Relaxed structures: Pd7AlGe2

One point defect at a time was put into Pd7AlGe2: Al-on-Ge antisite; Pd vacancy (11-fold site). The perfect cell has 30 atoms. Its lattice was held, and the atoms relaxed.

Pd7AlGe2 (I4/mmm), relaxed in r2SCAN+D3(BJ):
{"group": "I4/mmm", "cell": {"a": 3.98, "c": 19.376}, "sites": [["Al", "2b", 0, 0, 0.5], ["Ge", "4e", 0, 0, 0.1713], ["Pd", "2a", 0, 0, 0], ["Pd", "4d", 0, 0.5, 0.25], ["Pd", "8g", 0, 0.5, 0.096]]}

A neutral Al-on-Ge antisite in Pd7AlGe2 (I4/mmm), 30-atom cell, relaxed in r2SCAN:
{"group": "Fmm2", "cell": {"a": 5.658, "b": 16.974, "c": 19.491}, "sites": [["Al", "4a", 0, 0, 0.499], ["Al", "4a", 0, 0, 0.8289], ["Al", "8c", 0, 0.1671, 0.9996], ["Ge", "4a", 0, 0, 0.171], ["Ge", "8c", 0, 0.1654, 0.3285], ["Ge", "8c", 0, 0.1657, 0.6721], ["Pd", "4a", 0, 0, 0.9991], ["Pd", "8b", 0.25, 0.25, 0.0979], ["Pd", "8b", 0.25, 0.25, 0.2505], ["Pd", "8b", 0.25, 0.25, 0.4028], ["Pd", "8c", 0, 0.1696, 0.5004], ["Pd", "16e", 0.2497, 0.0836, 0.4045], ["Pd", "16e", 0.2497, 0.0834, 0.5951], ["Pd", "16e", 0.2498, 0.083, 0.2499]]}

A neutral Al-on-Ge antisite in Pd7AlGe2 (I4/mmm), 30-atom cell, relaxed in PBEsol:
{"group": "Fmm2", "cell": {"a": 5.625, "b": 16.875, "c": 19.371}, "sites": [["Al", "4a", 0, 0, 0.4991], ["Al", "4a", 0, 0, 0.8288], ["Al", "8c", 0, 0.1671, 0.9996], ["Ge", "4a", 0, 0, 0.171], ["Ge", "8c", 0, 0.1654, 0.3285], ["Ge", "8c", 0, 0.1658, 0.6722], ["Pd", "4a", 0, 0, 0.9993], ["Pd", "8b", 0.25, 0.25, 0.0979], ["Pd", "8b", 0.25, 0.25, 0.2506], ["Pd", "8b", 0.25, 0.25, 0.4027], ["Pd", "8c", 0, 0.1694, 0.5004], ["Pd", "16e", 0.2496, 0.0831, 0.2497], ["Pd", "16e", 0.2497, 0.0836, 0.4046], ["Pd", "16e", 0.2497, 0.0834, 0.5952]]}

A neutral Al-on-Ge antisite in Pd7AlGe2 (I4/mmm), 30-atom cell, relaxed in r2SCAN+D3(BJ):
{"group": "Fmm2", "cell": {"a": 5.628, "b": 16.885, "c": 19.376}, "sites": [["Al", "4a", 0, 0, 0.499], ["Al", "4a", 0, 0, 0.8288], ["Al", "8c", 0, 0.167, 0.9996], ["Ge", "4a", 0, 0, 0.1711], ["Ge", "8c", 0, 0.1655, 0.3285], ["Ge", "8c", 0, 0.1658, 0.6721], ["Pd", "4a", 0, 0, 0.9992], ["Pd", "8b", 0.25, 0.25, 0.0978], ["Pd", "8b", 0.25, 0.25, 0.2505], ["Pd", "8b", 0.25, 0.25, 0.4028], ["Pd", "8c", 0, 0.1692, 0.5004], ["Pd", "16e", 0.2498, 0.0834, 0.5953], ["Pd", "16e", 0.2498, 0.0835, 0.4044], ["Pd", "16e", 0.2498, 0.083, 0.2499]]}

A neutral Pd vacancy (11-fold site) in Pd7AlGe2 (I4/mmm), 30-atom cell, relaxed in r2SCAN:
29
Lattice="4.0008 4.0008 0 4.0008 -8.0015 0 -2.0004 -2.0004 -9.7456" pbc="T T T"
Pd 2 -6.001 -9.725
Al 4.001 -4.001 -9.735
Pd 1.992 -1.719 -9.653
Pd 2.009 1.719 -9.653
Pd 1.977 -8.058 -7.932
Pd 3.992 -6.056 -7.87
Pd 2.024 -3.944 -7.932
Pd 4.009 -1.946 -7.87
Pd 0 -2 -7.846
Ge 2.012 -1.919 -6.461
Ge 1.989 1.919 -6.461
Ge 2 -6.001 -6.427
Pd 4.004 -5.994 -4.883
Pd 2.015 -3.991 -4.898
Pd 5.986 -4.01 -4.898
Pd 0 -2 -4.921
Pd 3.997 -2.007 -4.883
Pd 2 0 -4.863
Ge 3.985 -7.979 -3.361
Ge 4.017 -0.023 -3.361
Ge 4.001 -4.001 -3.297
Pd 4.001 2 -2
Pd 3.975 -6.041 -1.793
Pd 2 -3.97 -1.835
Pd 6.001 -4.032 -1.835
Pd 4.027 -1.961 -1.793
Pd 2 0 -1.835
Al 5.962 -6.024 -0.017
Al 2.04 -1.978 -0.017

A neutral Pd vacancy (11-fold site) in Pd7AlGe2 (I4/mmm), 30-atom cell, relaxed in PBEsol:
29
Lattice="3.9776 3.9776 0 3.9776 -7.9551 0 -1.9888 -1.9888 -9.6856" pbc="T T T"
Pd 1.989 -5.966 -9.665
Al 3.978 -3.978 -9.675
Pd 1.985 -1.753 -9.603
Pd 1.993 1.753 -9.603
Pd 1.971 -8.006 -7.864
Pd 2.007 -3.926 -7.864
Pd 3.967 -6.01 -7.821
Pd 0 -1.989 -7.803
Pd 3.988 -1.945 -7.821
Ge 1.989 -5.966 -6.378
Ge 1.999 -1.886 -6.427
Ge 1.978 1.886 -6.427
Pd 3.981 -5.964 -4.855
Pd 2.005 -3.96 -4.872
Pd 5.951 -3.995 -4.872
Pd 0 -1.989 -4.889
Pd 3.974 -1.992 -4.855
Pd 1.989 0 -4.817
Ge 3.956 -7.936 -3.338
Ge 3.978 -3.978 -3.29
Ge 3.999 -0.019 -3.338
Pd 3.978 1.989 -1.966
Pd 3.955 -5.998 -1.794
Pd 5.965 -4.006 -1.829
Pd 1.99 -3.949 -1.829
Pd 4 -1.957 -1.794
Pd 1.989 0 -1.828
Al 5.938 -5.986 -0.011
Al 2.018 -1.969 -0.011

A neutral Pd vacancy (11-fold site) in Pd7AlGe2 (I4/mmm), 30-atom cell, relaxed in r2SCAN+D3(BJ):
29
Lattice="3.9798 3.9798 0 3.9798 -7.9596 0 -1.9899 -1.9899 -9.6879" pbc="T T T"
Pd 1.99 -5.97 -9.665
Al 3.98 -3.98 -9.677
Pd 1.985 -1.707 -9.594
Pd 1.995 1.707 -9.594
Pd 1.954 -8.02 -7.879
Pd 2.026 -3.919 -7.879
Pd 3.968 -6.04 -7.821
Pd 0 -1.99 -7.802
Pd 3.991 -1.92 -7.821
Ge 1.99 -5.97 -6.386
Ge 2.002 -1.889 -6.43
Ge 1.978 1.889 -6.43
Pd 3.982 -5.964 -4.855
Pd 2.006 -3.964 -4.874
Pd 5.953 -3.996 -4.874
Pd 0 -1.99 -4.896
Pd 3.977 -1.996 -4.855
Pd 1.99 0 -4.826
Ge 3.959 -7.936 -3.342
Ge 3.98 -3.98 -3.281
Ge 4.001 -0.023 -3.342
Pd 3.98 1.99 -1.99
Pd 3.952 -6.009 -1.782
Pd 5.968 -4.013 -1.825
Pd 1.991 -3.947 -1.825
Pd 4.007 -1.95 -1.782
Pd 1.99 0 -1.825
Al 5.928 -5.997 -0.012
Al 2.032 -1.963 -0.012
